Relaxed surfaces of Ti2Ge3Si (Pmma)

Miller indices refer to the conventional cell with roughly a = 3.7 Å, b = 3.7 Å, c = 14.2 Å. A slab's termination, or an adsorbate's site, needn't be the most stable one. Unless it was free, the lattice is the bulk crystal's, which may come from another functional.

A (001) slab (6 Ge, 2 Si and 4 Ti atoms), relaxed in r2SCAN:
12
Lattice="3.6103 0 0 0 3.6392 0 0 0 27.1821" pbc="T T F"
Ge 1.805 0.91 7.416
Ti 0 2.729 8.024
Ge 0 0.91 10.04
Si 1.805 2.729 10.026
Ti 1.805 0.91 12.075
Ge 0 2.729 12.702
Ge 0 0.91 14.481
Ti 1.805 2.729 15.107
Ge 0 2.729 17.142
Si 1.805 0.91 17.156
Ti 0 0.91 19.158
Ge 1.805 2.729 19.766

A (113) slab (30 Ge, 10 Si and 20 Ti atoms), relaxed in r2SCAN:
60
Lattice="5.1262 0 0 2.5019 16.1935 0 0 0 24.0546" pbc="T T F"
Ge 0.579 1.676 7.198
Ge 4.423 9.765 7.199
Ge 1.895 4.674 7.354
Ge 5.814 7.682 7.376
Ge 3.184 12.769 7.361
Ge 4.472 15.784 7.38
Si 4.441 4.718 7.463
Si 5.771 12.808 7.459
Ti 3.254 7.141 7.56
Ti 7.032 15.237 7.563
Ti 3.17 2.224 7.776
Ti 1.89 10.323 7.78
Ge 3.19 0.379 9.584
Ge 1.89 8.475 9.584
Si 1.917 3.476 9.699
Ge 4.497 3.452 9.723
Ti 5.775 5.886 9.654
Si 3.188 11.57 9.695
Ge 5.733 11.555 9.729
Ti 4.46 13.987 9.653
Ti 0.67 1.024 9.903
Ge 3.212 6.324 9.932
Ti 4.495 9.122 9.907
Ge 7.027 14.42 9.932
Ti 3.21 4.622 11.892
Ge 4.479 7.37 11.893
Ti 7.022 12.719 11.892
Ge 3.169 15.468 11.893
Ge 1.932 2.214 12.023
Si 4.495 2.234 12.034
Ge 3.194 10.329 12.032
Si 5.758 10.308 12.021
Ge 5.773 5.172 12.161
Ti 1.916 7.921 12.163
Ge 4.459 13.268 12.162
Ti 5.732 16.017 12.162
Ti 0.632 3.421 14.148
Ge 1.914 6.219 14.123
Ge 5.727 14.316 14.123
Ti 4.456 11.518 14.151
Ge 4.52 0.987 14.325
Ge 5.756 9.091 14.332
Si 1.938 0.973 14.36
Ti 4.477 6.656 14.401
Si 3.21 9.067 14.355
Ti 3.168 14.749 14.401
Ge 3.236 4.068 14.47
Ge 1.936 12.164 14.471
Ti 3.236 2.219 16.274
Ti 1.956 10.318 16.279
Ti 1.872 5.402 16.494
Ti 5.723 13.499 16.491
Si 5.811 7.824 16.592
Si 6.984 15.928 16.596
Ge 4.438 4.86 16.679
Ge 3.231 7.869 16.701
Ge 3.156 12.952 16.675
Ge 4.444 15.967 16.694
Ge 0.703 2.777 16.856
Ge 4.547 10.866 16.856

A (112) slab (30 Ge, 10 Si and 20 Ti atoms), relaxed in r2SCAN:
60
Lattice="5.1262 0 0 -0.0408 15.1454 0 0 0 26.5914" pbc="T T F"
Ge 3.131 8.199 7.506
Ti 0.606 7.618 7.62
Si 1.845 5.274 7.846
Ge 4.415 5.255 7.776
Ge 3.112 2.305 8.029
Ge 4.513 0.28 8.487
Ti 0.585 2.906 8.529
Ti 1.899 14.912 8.748
Ge 3.194 12.462 8.9
Si 0.641 12.507 8.969
Ge 4.485 9.631 9.057
Ti 1.929 10.063 9.584
Ti 3.155 6.798 9.872
Ge 0.554 7.396 10.082
Si 4.45 4.444 10.242
Ge 1.895 4.433 10.274
Ge 0.595 1.364 10.579
Ti 3.201 2.057 10.799
Ti 4.469 13.977 10.991
Ge 1.913 14.469 11.213
Ge 0.622 11.605 11.403
Si 3.186 11.611 11.378
Ge 1.93 8.627 11.763
Ti 4.476 9.259 11.931
Ti 0.628 5.911 12.24
Ge 3.18 6.48 12.437
Ge 4.465 3.548 12.719
Si 1.907 3.557 12.725
Ge 3.205 0.632 13.019
Ti 0.644 1.218 13.215
Ti 1.899 13.06 13.376
Ge 4.464 13.646 13.573
Si 0.636 10.721 13.867
Ge 3.204 10.73 13.872
Ge 4.489 7.798 14.155
Ti 1.914 8.367 14.352
Ti 3.193 5.019 14.66
Ge 0.613 5.651 14.828
Ge 1.921 2.673 15.188
Si 4.483 2.667 15.213
Ge 0.589 14.954 15.378
Ti 3.2 0.301 15.6
Ti 4.467 12.221 15.792
Ge 1.948 12.914 16.012
Ge 0.647 9.845 16.318
Si 3.219 9.834 16.349
Ge 1.989 6.882 16.509
Ti 4.514 7.48 16.719
Ti 0.614 4.215 17.007
Ge 3.184 4.647 17.534
Si 1.902 1.771 17.623
Ge 4.475 1.816 17.692
Ti 0.603 14.512 17.844
Ti 1.958 11.372 18.062
Ge 3.156 13.998 18.104
Ge 4.557 11.973 18.563
Si 0.697 9.004 18.746
Ge 3.254 9.023 18.815
Ti 1.937 6.66 18.972
Ge 4.538 6.079 19.085
